Relaxed structures from a DFT study of interstitial H next to interstitial H in Si2N2O (Cmc21)

They can include metastable forms and reference structures, such as a clean host or a free molecule. Learned potentials proposed many of the starting structures, and made any amorphous part.

A periodic cell (H2N64O32Si64), relaxed in r2SCAN:
162
Lattice="-4.4423 -8.2515 -9.7119 4.4423 8.2515 -9.7119 13.327 2.7505 0" pbc="T T T"
N 11.388 2.066 -17.75
N 1.951 -0.678 -17.748
N 6.374 2.064 -17.748
O 8.882 1.168 -17.243
O 13.326 3.907 -17.248
Si 1.57 0.83 -16.994
Si 7.312 0.828 -16.996
Si 10.452 0.828 -16.999
Si 11.755 3.578 -16.997
N 2.506 -2.065 -15.323
N 1.935 0.684 -15.32
N 6.942 0.679 -15.322
N 10.823 0.677 -15.326
N 2.504 3.433 -15.319
N 6.38 3.428 -15.319
N 11.388 3.431 -15.323
O -0.001 -1.165 -14.828
O 8.882 -1.163 -14.82
O 4.44 1.585 -14.816
O 8.885 4.336 -14.815
Si 1.568 -0.831 -14.572
Si 7.312 -0.832 -14.567
Si 10.453 -0.834 -14.571
Si 2.87 1.921 -14.567
Si 6.01 1.917 -14.566
Si 11.756 1.916 -14.575
Si 7.314 4.666 -14.565
Si 10.457 4.67 -14.569
N 2.5 -3.434 -12.894
N 6.379 -3.432 -12.89
N 1.935 -0.69 -12.899
N 6.944 -0.684 -12.893
N 10.82 -0.688 -12.897
N 2.496 2.067 -12.895
N 6.379 2.066 -12.892
N 11.39 2.058 -12.901
N 6.945 4.816 -12.891
N 10.832 4.816 -12.898
N 15.263 7.57 -12.892
O -0.003 -4.339 -12.388
O 4.439 -1.589 -12.39
O 8.885 1.159 -12.388
O 4.438 3.907 -12.38
O 8.891 6.654 -12.384
O 13.327 3.902 -12.349
Si -1.573 -4.674 -12.139
Si 1.568 -4.671 -12.14
Si 2.869 -1.925 -12.14
Si 6.009 -1.92 -12.138
Si 1.58 0.818 -12.139
Si 7.314 0.829 -12.139
Si 10.455 0.823 -12.142
Si 2.864 3.578 -12.138
Si 6.011 3.578 -12.137
Si 11.747 3.567 -12.141
Si 7.319 6.327 -12.137
Si 10.465 6.327 -12.14
N -1.948 -4.819 -10.467
N 1.933 -4.817 -10.465
N 6.955 -4.81 -10.464
N 2.499 -2.08 -10.466
N 6.375 -2.064 -10.463
N 1.993 0.655 -10.48
N 6.945 0.684 -10.464
N 10.829 0.671 -10.469
N 2.481 3.427 -10.466
N 6.388 3.436 -10.465
N 11.336 3.405 -10.482
N 6.949 6.187 -10.464
N 10.846 6.177 -10.467
N 11.343 8.94 -10.476
N 15.308 8.942 -10.474
O -0.015 -6.652 -9.956
O 4.443 -3.918 -9.962
O 8.879 -1.162 -9.96
O 0 -1.129 -9.962
O 4.448 1.61 -9.955
H 13.327 4.896 -10.007
O 4.455 7.097 -9.951
O 13.326 7.247 -10.007
O 8.882 4.357 -9.949
Si -1.583 -6.326 -9.709
Si 1.553 -6.324 -9.711
Si 2.872 -3.587 -9.711
Si 6.013 -3.579 -9.711
Si 1.58 -0.834 -9.713
Si 7.31 -0.828 -9.71
Si 10.45 -0.833 -9.711
Si 2.874 1.918 -9.712
Si 6.019 1.927 -9.709
Si 11.748 1.917 -9.714
Si 7.311 4.677 -9.708
Si 10.456 4.668 -9.712
Si 6.023 7.427 -9.709
Si 11.748 7.446 -9.72
Si 14.905 7.446 -9.72
Si 16.214 10.182 -9.711
H 13.328 4.918 -9.275
N -1.946 -6.181 -8.035
N 2.506 -3.441 -8.035
N 6.382 -3.433 -8.037
N 1.942 -0.692 -8.036
N 6.943 -0.681 -8.036
N 10.821 -0.686 -8.037
N 2.491 2.058 -8.038
N 6.386 2.07 -8.035
N 11.386 2.061 -8.038
N 6.936 4.822 -8.036
N 10.84 4.811 -8.039
N 11.394 7.565 -8.04
N 15.257 7.564 -8.04
O -0.001 -4.339 -7.532
O 4.442 -1.593 -7.531
O 8.885 1.159 -7.534
O 4.434 3.902 -7.539
O 8.892 6.648 -7.539
O 13.329 3.875 -7.447
Si -1.572 -4.671 -7.282
Si 1.569 -4.676 -7.281
Si 2.873 -1.93 -7.281
Si 6.013 -1.922 -7.283
Si 1.583 0.812 -7.267
Si 7.315 0.83 -7.283
Si 10.454 0.824 -7.282
Si 2.863 3.573 -7.287
Si 6.007 3.581 -7.284
Si 11.748 3.565 -7.268
Si 7.319 6.33 -7.284
Si 10.464 6.323 -7.287
N 2.501 -2.076 -5.607
N 6.382 -2.068 -5.609
N 1.964 0.669 -5.6
N 6.949 0.684 -5.608
N 10.826 0.679 -5.608
N 2.499 3.426 -5.612
N 6.378 3.437 -5.611
N 11.366 3.423 -5.601
N 10.825 6.179 -5.61
O 0.001 -1.155 -5.1
O 8.885 -1.164 -5.108
O 4.449 1.593 -5.107
O 8.879 4.342 -5.104
Si 7.315 -0.829 -4.856
Si 10.455 -0.831 -4.854
Si 2.879 1.919 -4.852
Si 6.018 1.925 -4.857
Si 11.754 1.918 -4.851
Si 7.31 4.674 -4.856
Si 10.448 4.67 -4.851
Si 1.574 -0.836 -4.849
N 1.943 -0.687 -3.176
N 6.948 -0.681 -3.182
N 2.507 2.064 -3.18
N 6.384 2.072 -3.185
N 11.387 2.07 -3.18
O 8.884 1.166 -2.656
O 13.329 3.91 -2.685
Si 1.572 0.827 -2.428
Si 7.31 0.833 -2.426
Si 10.458 0.832 -2.424
Si 11.758 3.582 -2.429
N 1.936 0.686 -0.754
